Relaxed structures from a DFT study of Ga on P's site at the perfect screw dislocation in InP (F-43m)

They can include metastable forms and reference structures, such as a clean host or a free molecule. Learned potentials proposed many of the starting structures, and made any amorphous part.

The defect in the dipole's cell (GaIn288P287), relaxed in r2SCAN:
576
Lattice="22.1075 -20.4519 2.0873 21.4886 20.4519 -2.0897 0 0 16.707" pbc="T T T"
In 31.309 10.641 -1.025
P 14.41 9.719 -0.79
P 28.886 9.846 -0.799
In 14.397 7.163 -0.699
P 26.487 6.426 -0.604
P 21.649 9.805 -0.569
In 16.814 10.592 -0.633
In 24.057 10.68 -0.615
P 16.812 13.149 -0.602
In 26.459 14.114 -0.643
P 19.253 6.372 -0.539
In 21.658 7.247 -0.52
P 24.05 13.239 -0.544
In 19.213 14.029 -0.512
In 19.283 3.818 -0.377
P 19.192 16.584 -0.351
In 21.588 17.475 -0.335
In 17.102 0.4 -0.036
In 42.38 0.438 0.01
P 21.499 20.024 -0.04
P 14.77 -0.537 0.053
In 6.027 0.503 0.097
In 31.26 0.553 0.185
P 26.76 -3.797 0.424
In 14.698 -3.077 0.423
P 5.92 3.041 0.404
In 37.411 3.759 0.439
In 29.17 -2.917 0.515
P 35.012 2.831 0.626
P 12.345 -4.048 0.742
In 8.33 3.851 0.674
In 12.28 -6.566 0.826
P 8.336 6.417 0.783
P 31.643 -7.214 0.869
In 32.544 7.227 0.918
P 10.765 9.779 1.029
P 32.533 9.789 1.03
In 10.754 7.214 1.136
P 9.832 -7.251 1.183
In 34.039 -6.368 1.241
P 33.999 -3.774 1.339
In 30.12 3.964 1.326
P 30.107 6.496 1.251
In 13.186 10.587 1.256
In 27.687 10.702 1.321
P 13.234 2.888 1.382
P 15.621 6.335 1.425
P 27.693 13.267 1.408
P 11.153 -0.615 1.522
In 18.029 7.201 1.533
In 25.279 7.281 1.489
P 18.025 9.759 1.47
P 25.275 9.84 1.461
In 20.43 10.635 1.521
In 15.588 14.003 1.471
P 4.944 -3.777 1.634
In 36.438 -3.028 1.635
In 7.344 -2.873 1.558
P 27.738 3.019 1.633
In 15.632 3.776 1.588
P 22.874 6.403 1.574
P 20.421 13.193 1.575
In 22.825 14.071 1.563
P 20.496 2.96 1.742
In 22.895 3.846 1.733
P 22.792 16.626 1.736
P 36.258 -0.481 1.971
In 13.462 0.38 2.009
In 2.378 0.494 2.049
In 27.705 0.457 1.982
P 18.202 -0.472 2.12
P 25.335 -0.415 2.071
In 20.594 0.415 2.068
In 38.695 0.394 2.079
P 7.242 -0.352 2.162
P 20.809 -17.459 2.382
In 23.191 -16.52 2.354
P 23.107 -3.835 2.407
In 18.284 -3.022 2.4
P 23.142 -13.924 2.453
P 15.882 -3.895 2.538
In 25.506 -2.949 2.458
P 38.651 2.933 2.492
In 4.722 3.886 2.508
In 18.334 -13.224 2.592
In 25.594 -13.152 2.632
In 20.674 -9.695 2.617
P 20.698 -7.158 2.64
In 23.141 -6.392 2.581
P 15.925 -14.127 2.698
P 18.289 -10.67 2.705
P 28.029 -7.169 2.742
In 15.89 -6.449 2.681
P 30.471 -3.747 2.715
In 11.038 -3.02 2.701
P 25.709 -10.605 2.756
P 9.558 3.125 2.834
In 33.783 3.77 2.826
In 13.465 -9.858 2.892
In 28.086 -9.725 2.858
P 13.483 -7.304 2.929
In 30.445 -6.32 2.918
P 33.78 6.34 2.946
In 9.489 0.59 3.084
In 31.282 0.587 3.137
In 31.319 10.67 3.155
P 35.293 -7.308 3.306
In 8.624 -6.331 3.315
P 11.991 6.345 3.275
P 31.349 3.122 3.386
In 11.993 3.774 3.395
In 28.898 7.295 3.383
P 14.391 9.76 3.393
P 28.897 9.854 3.39
P 8.662 -3.757 3.511
In 32.843 -3.014 3.529
In 14.4 7.196 3.481
In 16.805 10.605 3.543
In 26.457 14.106 3.523
P 19.245 6.354 3.637
P 26.491 6.439 3.573
P 21.647 9.795 3.606
In 24.053 10.671 3.561
P 16.795 13.165 3.574
P 24.05 13.23 3.629
P 37.685 -3.893 3.696
P 16.856 2.916 3.725
In 26.516 3.883 3.704
In 21.65 7.237 3.654
In 19.201 14.036 3.667
In 40.082 -3.011 3.832
In 3.7 -2.931 3.76
P 24.117 3.006 3.835
In 19.264 3.797 3.802
P 19.169 16.593 3.83
In 21.57 17.478 3.849
P 40.001 -0.461 4.101
P 3.531 -0.39 4.129
P 29.036 -0.356 4.057
In 16.897 0.38 4.145
In 42.39 0.432 4.148
In 24.186 0.461 4.149
P 21.464 20.025 4.147
P 21.81 -0.44 4.171
In 35.26 0.385 4.218
In 5.911 0.462 4.234
P 14.458 -0.489 4.256
P 24.413 -17.399 4.427
In 19.569 -16.63 4.497
P 19.486 -3.827 4.522
In 21.899 -2.986 4.476
In 21.945 -13.15 4.602
P 26.745 -3.783 4.594
In 14.634 -3.033 4.599
P 5.946 3.022 4.579
In 37.427 3.784 4.635
P 19.552 -14.073 4.658
P 26.802 -14.016 4.726
P 21.933 -10.6 4.701
P 24.365 -7.214 4.694
In 19.491 -6.369 4.717
In 29.143 -2.878 4.667
P 32.952 -0.611 4.704
In 14.707 -13.279 4.825
In 17.08 -9.847 4.794
In 24.364 -9.773 4.757
P 17.103 -7.289 4.764
In 26.776 -6.343 4.789
P 35.03 2.893 4.84
In 29.215 -13.168 4.923
P 14.683 -10.726 4.941
P 12.193 -3.777 4.893
In 8.331 3.964 4.896
P 29.258 -10.616 4.96
In 12.226 -6.371 4.994
P 8.322 6.495 4.972
P 31.649 -7.248 5.05
In 32.538 7.212 5.082
In 31.667 -9.807 5.177
P 10.773 9.787 5.22
P 32.529 9.777 5.201
In 10.761 7.225 5.311
P 9.827 -7.214 5.365
In 34.093 -6.563 5.41
P 30.121 6.417 5.436
P 34.15 -4.045 5.488
In 30.121 3.849 5.545
In 13.189 10.594 5.479
In 27.67 10.708 5.493
P 13.218 2.825 5.593
P 15.615 6.311 5.594
P 18.024 9.753 5.638
P 25.267 9.834 5.639
P 27.672 13.264 5.588
In 7.367 -2.92 5.707
In 18.023 7.192 5.707
In 25.273 7.275 5.667
In 20.43 10.631 5.693
P 20.425 13.191 5.743
In 15.586 13.992 5.668
In 22.831 14.071 5.734
P 4.951 -3.79 5.794
In 36.5 -3.073 5.81
P 27.713 3.038 5.81
In 15.619 3.746 5.775
P 22.868 6.406 5.75
P 20.498 2.965 5.916
In 22.897 3.852 5.904
P 22.807 16.627 5.901
In 9.467 0.55 6.034
In 27.82 0.498 6.121
P 18.19 -0.461 6.229
P 36.569 -0.533 6.174
P 25.42 -0.397 6.248
In 20.579 0.418 6.209
P 7.124 -0.413 6.285
In 38.901 0.404 6.26
In 2.369 0.465 6.268
In 13.359 0.344 6.443
In 23.2 -16.58 6.544
P 20.804 -17.476 6.553
P 23.118 -3.825 6.594
In 18.257 -2.998 6.582
In 25.521 -2.935 6.643
P 23.178 -14.024 6.675
P 15.867 -3.902 6.676
P 38.686 2.931 6.665
In 4.717 3.881 6.656
In 18.333 -13.236 6.77
In 25.591 -13.166 6.808
In 20.738 -9.801 6.808
P 20.729 -7.243 6.782
In 15.877 -6.456 6.846
In 23.143 -6.381 6.766
P 15.926 -14.11 6.892
P 18.326 -10.679 6.857
P 25.585 -10.613 6.861
P 27.994 -7.204 6.906
P 30.414 -3.798 6.855
In 13.458 -9.863 7.03
In 28 -9.762 6.998
P 13.466 -7.305 7.029
P 32.948 -0.614 6.966
P 9.55 2.984 6.961
In 33.736 3.778 7.028
In 30.409 -6.357 7.078
In 11.043 -3.128 7.134
P 33.761 6.346 7.128
In 31.3 10.644 7.327
P 11.979 6.336 7.445
In 8.602 -6.349 7.507
In 32.842 -3.131 7.45
In 11.946 3.772 7.546
In 28.885 7.296 7.526
P 35.283 -7.302 7.566
P 11.152 -0.612 7.614
P 31.339 2.988 7.609
P 14.415 9.716 7.565
P 28.879 9.848 7.553
P 8.611 -3.791 7.725
P 26.485 6.428 7.749
In 14.401 7.161 7.654
In 16.817 10.589 7.721
In 24.056 10.68 7.739
In 26.459 14.114 7.71
P 19.253 6.373 7.816
In 21.658 7.248 7.835
P 21.649 9.805 7.785
P 16.81 13.146 7.752
P 24.05 13.239 7.809
In 19.212 14.023 7.842
P 37.673 -3.907 7.919
In 3.722 -2.937 7.929
P 16.886 2.937 7.913
In 26.505 3.871 7.907
In 40.067 -3.022 8.029
P 24.103 2.999 8.011
In 19.283 3.821 7.979
P 19.189 16.576 8.002
In 21.586 17.461 8.019
In 35.151 0.342 8.137
P 3.628 -0.399 8.305
P 21.77 -0.44 8.337
P 28.919 -0.418 8.282
In 17.101 0.411 8.334
In 24.164 0.45 8.292
P 21.501 20.006 8.313
P 14.77 -0.531 8.413
P 39.994 -0.479 8.362
In 42.377 0.418 8.364
In 6.028 0.5 8.446
In 31.258 0.551 8.537
P 24.419 -17.437 8.616
In 21.879 -2.986 8.649
In 19.592 -16.627 8.675
P 19.475 -3.865 8.681
P 5.926 3.038 8.749
P 19.562 -14.076 8.835
In 21.969 -13.203 8.783
P 26.752 -3.803 8.775
In 14.696 -3.07 8.783
In 37.407 3.745 8.792
P 26.81 -14.015 8.9
P 21.961 -10.65 8.889
In 24.372 -9.783 8.943
P 17.094 -7.29 8.935
P 24.362 -7.227 8.873
In 19.504 -6.42 8.862
In 29.165 -2.925 8.869
In 14.689 -13.26 9.006
In 17.096 -9.85 8.951
In 26.773 -6.358 8.967
P 35.007 2.824 8.98
In 8.335 3.849 9.023
In 29.214 -13.145 9.131
P 14.678 -10.695 9.106
P 29.217 -10.592 9.12
P 12.345 -4.044 9.1
P 8.344 6.414 9.127
P 31.635 -7.219 9.222
In 12.279 -6.562 9.182
In 31.645 -9.787 9.345
In 32.539 7.224 9.265
P 10.767 9.776 9.374
P 32.527 9.787 9.376
P 9.831 -7.248 9.538
In 10.758 7.211 9.486
In 34.032 -6.373 9.595
P 30.102 6.493 9.601
In 13.187 10.587 9.607
P 33.992 -3.779 9.693
P 13.233 2.89 9.738
In 30.115 3.96 9.677
In 27.683 10.702 9.675
P 15.62 6.338 9.781
In 25.277 7.28 9.843
P 18.027 9.759 9.825
P 25.272 9.839 9.816
P 27.691 13.266 9.763
In 15.587 13.999 9.824
In 7.341 -2.874 9.912
P 11.15 -0.612 9.876
In 15.629 3.781 9.947
P 22.872 6.401 9.929
In 18.03 7.201 9.888
In 20.432 10.633 9.876
P 20.42 13.19 9.929
In 22.825 14.066 9.918
P 4.942 -3.778 9.987
In 36.432 -3.035 9.988
P 27.734 3.013 9.984
P 20.494 2.957 10.098
In 22.892 3.844 10.088
P 22.792 16.62 10.092
P 36.253 -0.49 10.323
In 27.701 0.45 10.333
P 25.33 -0.425 10.423
In 2.396 0.437 10.404
In 13.457 0.383 10.366
In 20.592 0.411 10.428
In 38.69 0.382 10.431
P 18.203 -0.482 10.486
P 7.238 -0.352 10.516
P 20.809 -17.486 10.736
In 23.211 -16.605 10.727
P 23.1 -3.848 10.762
In 18.289 -3.036 10.775
In 25.501 -2.96 10.812
P 38.646 2.919 10.845
P 23.193 -14.052 10.854
In 18.322 -13.267 10.943
In 23.137 -6.402 10.945
P 15.882 -3.895 10.897
In 4.732 3.876 10.857
In 25.598 -13.175 10.984
P 18.316 -10.707 11.022
P 25.585 -10.616 11.048
In 20.728 -9.837 10.975
P 20.729 -7.28 10.951
In 15.892 -6.449 11.036
P 15.91 -14.141 11.053
P 28.005 -7.184 11.09
P 30.46 -3.761 11.069
In 11.034 -3.017 11.056
In 13.456 -9.859 11.228
In 27.998 -9.744 11.181
P 9.556 3.127 11.189
In 33.774 3.761 11.178
P 13.485 -7.304 11.283
In 30.427 -6.335 11.269
P 33.763 6.331 11.297
In 9.485 0.592 11.439
In 31.276 0.581 11.49
In 31.316 10.668 11.506
P 11.99 6.347 11.629
P 35.291 -7.309 11.659
In 8.622 -6.331 11.669
P 31.34 3.116 11.738
In 11.991 3.776 11.75
In 28.895 7.291 11.736
P 14.392 9.762 11.744
P 28.895 9.85 11.742
In 14.399 7.199 11.836
P 8.659 -3.756 11.866
In 32.833 -3.025 11.884
P 26.488 6.433 11.926
In 16.806 10.606 11.897
In 24.053 10.669 11.917
P 16.796 13.166 11.927
In 26.457 14.101 11.882
P 37.682 -3.897 12.049
P 19.244 6.353 11.993
In 21.65 7.235 12.009
P 21.647 9.793 11.962
P 24.05 13.227 11.985
In 19.202 14.036 12.021
In 3.704 -2.947 12.123
P 16.854 2.914 12.08
In 26.511 3.876 12.057
In 40.08 -3.019 12.185
P 24.113 2.994 12.188
In 19.262 3.795 12.158
P 19.17 16.593 12.184
In 21.571 17.477 12.204
P 29.03 -0.363 12.409
P 21.805 -0.464 12.527
P 39.997 -0.47 12.454
P 3.535 -0.411 12.501
In 16.894 0.377 12.502
In 24.18 0.446 12.504
In 42.388 0.414 12.499
P 21.464 20.026 12.504
P 14.455 -0.49 12.611
In 35.25 0.371 12.569
In 5.908 0.457 12.592
P 24.448 -17.475 12.777
In 19.568 -16.656 12.846
In 21.896 -3.014 12.839
In 21.964 -13.232 12.938
P 19.505 -3.92 12.874
P 26.739 -3.793 12.949
P 5.947 3.02 12.937
P 19.548 -14.099 13.013
In 14.63 -3.035 12.956
In 29.137 -2.884 13.022
In 37.407 3.757 12.985
P 26.825 -14.024 13.069
P 21.952 -10.679 13.067
In 17.058 -9.863 13.091
In 24.372 -9.791 13.142
P 17.112 -7.312 13.112
P 24.36 -7.233 13.053
In 19.538 -6.488 13.065
In 26.772 -6.353 13.148
P 32.942 -0.62 13.058
In 14.688 -13.294 13.173
P 12.189 -3.779 13.246
P 35.012 2.876 13.193
In 29.23 -13.169 13.269
P 14.666 -10.74 13.271
P 29.24 -10.615 13.267
In 12.224 -6.372 13.347
In 8.329 3.967 13.25
P 8.322 6.499 13.327
P 31.644 -7.248 13.4
In 32.532 7.207 13.436
In 31.654 -9.806 13.508
P 32.528 9.773 13.549
P 10.769 9.792 13.557
P 9.826 -7.217 13.718
In 10.761 7.23 13.664
In 34.091 -6.565 13.762
P 34.149 -4.047 13.842
P 30.116 6.411 13.789
In 13.186 10.596 13.827
In 27.673 10.703 13.849
P 13.215 2.826 13.947
In 30.115 3.843 13.898
P 15.612 6.313 13.949
P 27.674 13.258 13.945
In 25.273 7.271 14.021
P 18.023 9.754 13.992
P 25.268 9.83 13.994
In 20.43 10.632 14.048
In 15.589 13.995 14.021
In 7.366 -2.921 14.064
In 15.616 3.747 14.129
P 22.867 6.401 14.104
In 18.021 7.193 14.061
P 20.425 13.193 14.098
In 22.831 14.073 14.089
P 4.952 -3.797 14.159
In 36.5 -3.077 14.164
P 27.707 3.029 14.163
P 20.497 2.957 14.268
In 22.896 3.846 14.257
P 22.807 16.631 14.257
In 9.463 0.552 14.391
P 36.567 -0.536 14.526
In 27.813 0.489 14.474
P 18.194 -0.489 14.57
P 7.122 -0.414 14.644
P 25.413 -0.414 14.602
In 20.577 0.408 14.561
In 38.899 0.398 14.613
In 2.37 0.462 14.635
In 13.355 0.344 14.796
P 20.804 -17.492 14.905
In 23.223 -16.669 14.875
In 18.267 -3.033 14.914
P 23.253 -14.122 14.953
P 15.868 -3.916 15.023
P 23.11 -3.872 14.956
In 25.509 -2.956 15.001
P 38.677 2.926 15.017
In 4.718 3.884 15.012
In 18.286 -13.293 15.114
In 20.594 -10.008 15.138
P 15.884 -14.142 15.243
In 25.63 -13.162 15.153
P 18.188 -10.74 15.193
P 25.64 -10.614 15.215
P 20.753 -7.395 15.177
In 15.881 -6.471 15.196
In 23.149 -6.441 15.15
P 30.416 -3.794 15.208
In 28.04 -9.762 15.337
P 28.001 -7.203 15.262
P 32.948 -0.613 15.321
P 9.546 2.987 15.318
In 13.457 -9.868 15.375
P 13.467 -7.311 15.377
In 30.413 -6.353 15.432
In 33.731 3.776 15.383
In 11.041 -3.129 15.487
P 33.753 6.343 15.483
In 32.845 -3.129 15.805
P 11.974 6.34 15.8
P 35.285 -7.299 15.917
In 8.602 -6.352 15.861
In 11.943 3.774 15.9
In 28.887 7.294 15.882
P 11.15 -0.613 15.967
P 31.335 2.988 15.963
P 8.611 -3.793 16.08
P 37.677 -3.902 16.273
In 3.72 -2.93 16.289
P 16.888 2.928 16.259
In 26.506 3.869 16.261
In 40.072 -3.014 16.384
P 24.104 2.996 16.364
In 35.153 0.347 16.491
P 28.92 -0.412 16.636
In 24.165 0.447 16.644
P 39.999 -0.468 16.717
P 3.624 -0.388 16.676
P 21.771 -0.447 16.688
In 21.962 -13.248 16.924
P 24.418 -17.434 16.989
In 19.583 -16.636 17.022
P 19.476 -3.878 17.019
In 21.879 -2.994 17
P 19.55 -14.078 17.176
P 24.396 -7.255 17.246
In 19.509 -6.436 17.205
P 26.813 -14.013 17.263
In 17.067 -9.854 17.337
P 17.092 -7.295 17.286
In 26.786 -6.352 17.327
In 14.68 -13.265 17.366
Ga 22.037 -10.606 17.351
In 24.482 -9.844 17.373
In 29.216 -13.139 17.49
P 14.654 -10.701 17.463
P 29.242 -10.585 17.472
In 31.664 -9.783 17.695
